Relaxed structures from a DFT study of the reaction N2H4(g) → N2H3* + H* (dissociative adsorption; N2H3 goes to the Ga rest atom and H to the Ga adatom) at an adatom and the nearest rest atom (bare Ga and bare Ga) on clean GaN(0001)-2×2 with Ga adatoms

They can include metastable forms and reference structures, such as a clean host or a free molecule. Learned potentials proposed many of the starting structures, and made any amorphous part.

A slab (B3F9Ga51H13N50), relaxed in r2SCAN+rVV10 with the first 45 atoms held:
126
Lattice="11.0051 0 0 -5.5026 9.5307 0 0 0 27.5" pbc="T T F"
F 3.091 1.156 6
F 8.459 2.099 6
F -0.544 3.099 6
F -2.412 4.332 6
F 2.956 5.276 6
F 4.958 6.276 6
F 3.091 7.509 6
F -2.546 8.453 6
F -0.544 9.453 6
B 3.668 0 6.457
B -1.834 3.177 6.457
B 3.668 6.354 6.457
H 9.171 0 6.987
H 0.917 1.588 6.987
H 6.42 1.588 6.987
H 3.668 3.177 6.987
H 0.917 4.765 6.987
H 6.42 4.765 6.987
H -1.834 6.354 6.987
H -4.585 7.942 6.987
H 0.917 7.942 6.987
N 3.668 0 7.997
N 9.171 0 7.997
N 0.917 1.588 7.997
N 6.42 1.588 7.997
N -1.834 3.177 7.997
N 3.668 3.177 7.997
N 0.917 4.765 7.997
N 6.42 4.765 7.997
N -1.834 6.354 7.997
N 3.668 6.354 7.997
N -4.585 7.942 7.997
N 0.917 7.942 7.997
Ga 1.834 0 8.635
Ga 7.337 0 8.635
Ga -0.917 1.588 8.635
Ga 4.586 1.588 8.635
Ga 1.834 3.177 8.635
Ga 7.337 3.177 8.635
Ga -0.917 4.765 8.635
Ga 4.585 4.765 8.635
Ga -3.668 6.354 8.635
Ga 1.834 6.354 8.635
Ga -0.917 7.942 8.635
Ga 4.585 7.942 8.635
N 1.825 0.005 10.576
N -0.906 1.583 10.575
N 4.587 1.594 10.578
N 1.831 3.171 10.567
N 7.33 3.182 10.579
N -0.913 4.771 10.577
N 4.593 4.758 10.579
N 1.824 6.357 10.579
N 7.334 6.352 10.571
N -0.91 7.939 10.58
N 4.591 7.95 10.578
N 1.834 9.526 10.57
Ga 3.661 -0.001 11.212
Ga 9.175 0.007 11.225
Ga 6.42 1.59 11.218
Ga -1.831 3.171 11.209
Ga 3.663 3.178 11.225
Ga 0.92 4.761 11.225
Ga 6.419 4.765 11.245
Ga -1.833 6.356 11.22
Ga 3.668 6.353 11.202
Ga -4.581 7.95 11.229
Ga 0.916 7.941 11.245
Ga 0.917 1.586 11.254
N 9.176 3.165 13.149
N 3.666 6.35 13.143
N 9.173 0.011 13.158
N 0.919 1.587 13.206
N 6.425 1.588 13.152
N 3.655 3.18 13.158
N 0.925 4.754 13.158
N 6.421 4.767 13.211
N -1.838 6.358 13.155
N 0.917 7.944 13.211
N -4.576 7.952 13.164
N -1.848 9.528 13.155
Ga 7.357 0.027 13.813
Ga 4.582 1.588 13.788
Ga 7.36 3.151 13.806
Ga -0.916 4.761 13.789
Ga 4.551 4.763 13.807
Ga 1.848 6.322 13.806
Ga -3.655 6.385 13.818
Ga -0.952 7.948 13.812
Ga 4.585 7.943 13.789
Ga 10.083 1.59 13.852
Ga 1.836 3.18 13.857
Ga -3.664 9.526 13.865
N 4.59 1.59 15.665
N -0.919 4.767 15.667
N 4.581 7.939 15.665
N 7.352 0.022 15.784
N 10.075 1.588 15.802
N 1.841 3.187 15.806
N 7.356 3.156 15.778
N 4.557 4.763 15.78
N 1.843 6.327 15.778
N -3.658 6.377 15.791
N -0.944 7.945 15.787
N -3.659 9.514 15.826
Ga 6.418 4.763 16.095
Ga 0.918 7.941 16.095
Ga 0.919 1.583 16.384
Ga 3.688 0.027 16.533
Ga 6.41 1.591 16.515
Ga -1.818 3.195 16.521
Ga 3.674 3.155 16.522
Ga 0.893 4.761 16.521
Ga -1.826 6.34 16.527
Ga 3.67 6.363 16.515
Ga 6.385 7.939 16.532
Ga 3.685 9.515 16.523
Ga 4.651 1.614 18.176
Ga -0.934 4.795 18.182
Ga 4.53 7.898 18.176
N 0.845 1.716 18.43
H -0.14 1.813 18.684
H 1.262 2.615 18.681
H 2.391 0.64 19.042
H -4.506 9.369 19.041
N 1.413 0.726 19.339

A slab (B3F9Ga51H13N50), relaxed in r2SCAN+rVV10 with the first 45 atoms held:
126
Lattice="11.0051 0 0 -5.5026 9.5307 0 0 0 27.5" pbc="T T F"
F 3.091 1.156 6
F 8.459 2.099 6
F -0.544 3.099 6
F -2.412 4.332 6
F 2.956 5.276 6
F 4.958 6.276 6
F 3.091 7.509 6
F -2.546 8.453 6
F -0.544 9.453 6
B 3.668 0 6.457
B -1.834 3.177 6.457
B 3.668 6.354 6.457
H 9.171 0 6.987
H 0.917 1.588 6.987
H 6.42 1.588 6.987
H 3.668 3.177 6.987
H 0.917 4.765 6.987
H 6.42 4.765 6.987
H -1.834 6.354 6.987
H -4.585 7.942 6.987
H 0.917 7.942 6.987
N 3.668 0 7.997
N 9.171 0 7.997
N 0.917 1.588 7.997
N 6.42 1.588 7.997
N -1.834 3.177 7.997
N 3.668 3.177 7.997
N 0.917 4.765 7.997
N 6.42 4.765 7.997
N -1.834 6.354 7.997
N 3.668 6.354 7.997
N -4.585 7.942 7.997
N 0.917 7.942 7.997
Ga 1.834 0 8.635
Ga 7.337 0 8.635
Ga -0.917 1.588 8.635
Ga 4.586 1.588 8.635
Ga 1.834 3.177 8.635
Ga 7.337 3.177 8.635
Ga -0.917 4.765 8.635
Ga 4.585 4.765 8.635
Ga -3.668 6.354 8.635
Ga 1.834 6.354 8.635
Ga -0.917 7.942 8.635
Ga 4.585 7.942 8.635
N 1.824 0.006 10.575
N -0.907 1.583 10.576
N 4.587 1.595 10.577
N 1.831 3.171 10.568
N 7.33 3.181 10.579
N -0.913 4.77 10.577
N 4.593 4.758 10.579
N 1.824 6.356 10.579
N 7.333 6.351 10.571
N -0.909 7.939 10.579
N 4.589 7.95 10.577
N 1.834 9.527 10.571
Ga 3.662 0 11.208
Ga 9.175 0.008 11.227
Ga 6.42 1.59 11.219
Ga -1.831 3.171 11.21
Ga 3.662 3.178 11.227
Ga 0.921 4.761 11.227
Ga 6.419 4.763 11.245
Ga -1.833 6.355 11.218
Ga 3.668 6.353 11.203
Ga -4.582 7.949 11.225
Ga 0.918 7.941 11.245
Ga 0.917 1.588 11.254
N 3.657 -0.001 13.149
N 3.666 6.35 13.145
N 9.174 0.013 13.161
N 0.918 1.589 13.207
N 6.425 1.587 13.154
N 3.653 3.18 13.161
N 9.176 3.165 13.152
N 0.925 4.754 13.161
N 6.419 4.765 13.21
N -1.838 6.359 13.151
N 0.92 7.943 13.211
N -4.578 7.951 13.158
Ga 7.358 0.027 13.815
Ga 4.582 1.588 13.789
Ga 7.36 3.15 13.81
Ga -0.917 4.762 13.79
Ga 4.55 4.762 13.81
Ga 1.849 6.321 13.81
Ga -3.657 6.384 13.809
Ga -0.95 7.949 13.804
Ga 4.585 7.944 13.789
Ga 10.083 1.591 13.859
Ga 1.836 3.181 13.864
Ga -3.663 9.525 13.854
N 4.588 1.591 15.666
N -0.921 4.771 15.666
N 4.581 7.94 15.667
N 7.353 0.022 15.787
N 10.072 1.591 15.815
N 1.84 3.191 15.818
N 7.354 3.154 15.783
N 4.557 4.762 15.783
N 1.845 6.327 15.783
N -3.662 6.376 15.78
N -0.941 7.947 15.776
N -3.659 9.515 15.805
Ga 6.418 4.761 16.094
Ga 0.92 7.94 16.094
Ga 0.913 1.594 16.382
Ga 3.685 0.023 16.514
Ga 6.408 1.589 16.521
Ga -1.819 3.2 16.535
Ga 3.677 3.155 16.532
Ga 0.889 4.763 16.536
Ga -1.831 6.35 16.508
Ga 3.673 6.364 16.522
Ga 6.39 7.939 16.513
Ga 3.683 9.513 16.533
Ga 4.647 1.592 18.182
Ga -0.955 4.829 18.172
Ga 4.552 7.892 18.182
N 1.093 1.282 18.39
H 0.711 0.336 18.532
H 2.106 1.175 18.539
H -0.401 2.199 19.304
H 0.974 3.028 19.31
N 0.597 2.096 19.486

A slab (B3F9Ga51H13N50), relaxed in r2SCAN+rVV10 with the first 45 atoms held:
126
Lattice="11.0051 0 0 -5.5026 9.5307 0 0 0 27.5" pbc="T T F"
F 3.091 1.156 6
F 8.459 2.099 6
F -0.544 3.099 6
F -2.412 4.332 6
F 2.956 5.276 6
F 4.958 6.276 6
F 3.091 7.509 6
F -2.546 8.453 6
F -0.544 9.453 6
B 3.668 0 6.457
B -1.834 3.177 6.457
B 3.668 6.354 6.457
H 9.171 0 6.987
H 0.917 1.588 6.987
H 6.42 1.588 6.987
H 3.668 3.177 6.987
H 0.917 4.765 6.987
H 6.42 4.765 6.987
H -1.834 6.354 6.987
H -4.585 7.942 6.987
H 0.917 7.942 6.987
N 3.668 0 7.997
N 9.171 0 7.997
N 0.917 1.588 7.997
N 6.42 1.588 7.997
N -1.834 3.177 7.997
N 3.668 3.177 7.997
N 0.917 4.765 7.997
N 6.42 4.765 7.997
N -1.834 6.354 7.997
N 3.668 6.354 7.997
N -4.585 7.942 7.997
N 0.917 7.942 7.997
Ga 1.834 0 8.635
Ga 7.337 0 8.635
Ga -0.917 1.588 8.635
Ga 4.586 1.588 8.635
Ga 1.834 3.177 8.635
Ga 7.337 3.177 8.635
Ga -0.917 4.765 8.635
Ga 4.585 4.765 8.635
Ga -3.668 6.354 8.635
Ga 1.834 6.354 8.635
Ga -0.917 7.942 8.635
Ga 4.585 7.942 8.635
N 1.825 0.005 10.575
N -0.907 1.584 10.575
N 4.587 1.595 10.578
N 1.832 3.172 10.568
N 7.329 3.181 10.58
N -0.913 4.77 10.577
N 4.594 4.758 10.578
N 1.824 6.357 10.579
N 7.334 6.351 10.571
N -0.909 7.939 10.58
N 4.589 7.95 10.577
N 1.833 9.527 10.571
Ga 3.662 0 11.21
Ga 9.174 0.007 11.226
Ga 6.42 1.589 11.221
Ga 3.664 3.179 11.227
Ga 9.173 3.171 11.21
Ga 0.921 4.762 11.226
Ga 6.419 4.764 11.246
Ga -1.833 6.355 11.219
Ga 3.668 6.352 11.201
Ga -4.582 7.949 11.226
Ga 0.918 7.942 11.247
Ga 0.917 1.587 11.251
N 3.665 6.348 13.14
N 9.173 0.013 13.159
N 0.918 1.589 13.202
N 6.425 1.587 13.156
N 3.655 3.18 13.161
N 9.174 3.166 13.152
N 0.925 4.756 13.16
N 6.42 4.766 13.212
N -1.837 6.358 13.153
N 0.92 7.944 13.213
N -4.577 7.95 13.158
N -1.845 9.529 13.152
Ga 7.359 0.028 13.82
Ga 4.581 1.588 13.791
Ga 7.358 3.15 13.811
Ga -0.917 4.762 13.789
Ga 4.55 4.765 13.812
Ga 1.851 6.323 13.811
Ga -3.655 6.385 13.813
Ga -0.949 7.948 13.808
Ga 4.583 7.941 13.79
Ga 10.082 1.589 13.852
Ga 1.836 3.181 13.855
Ga -3.665 9.525 13.852
N 4.586 1.59 15.671
N -0.919 4.768 15.668
N 4.578 7.934 15.659
N 7.354 0.025 15.793
N 10.076 1.591 15.804
N 1.837 3.185 15.806
N 7.352 3.153 15.787
N 4.557 4.766 15.787
N 1.849 6.329 15.784
N -3.655 6.376 15.781
N -0.942 7.944 15.782
N -3.659 9.513 15.808
Ga 6.419 4.766 16.095
Ga 0.921 7.942 16.096
Ga 0.917 1.572 16.366
Ga 3.679 0.018 16.522
Ga 6.404 1.588 16.529
Ga -1.819 3.195 16.521
Ga 3.673 3.16 16.514
Ga 0.896 4.767 16.519
Ga -1.829 6.343 16.518
Ga 3.68 6.377 16.544
Ga 6.389 7.938 16.529
Ga 3.693 9.512 16.534
Ga 4.613 1.592 18.177
Ga -0.936 4.81 18.175
Ga 4.6 7.953 18.191
N 0.937 1.815 18.421
H 1.61 2.582 18.536
H 0.011 2.196 18.638
H 1.924 0.158 18.911
N 1.202 0.734 19.34
H 1.617 1.141 20.174
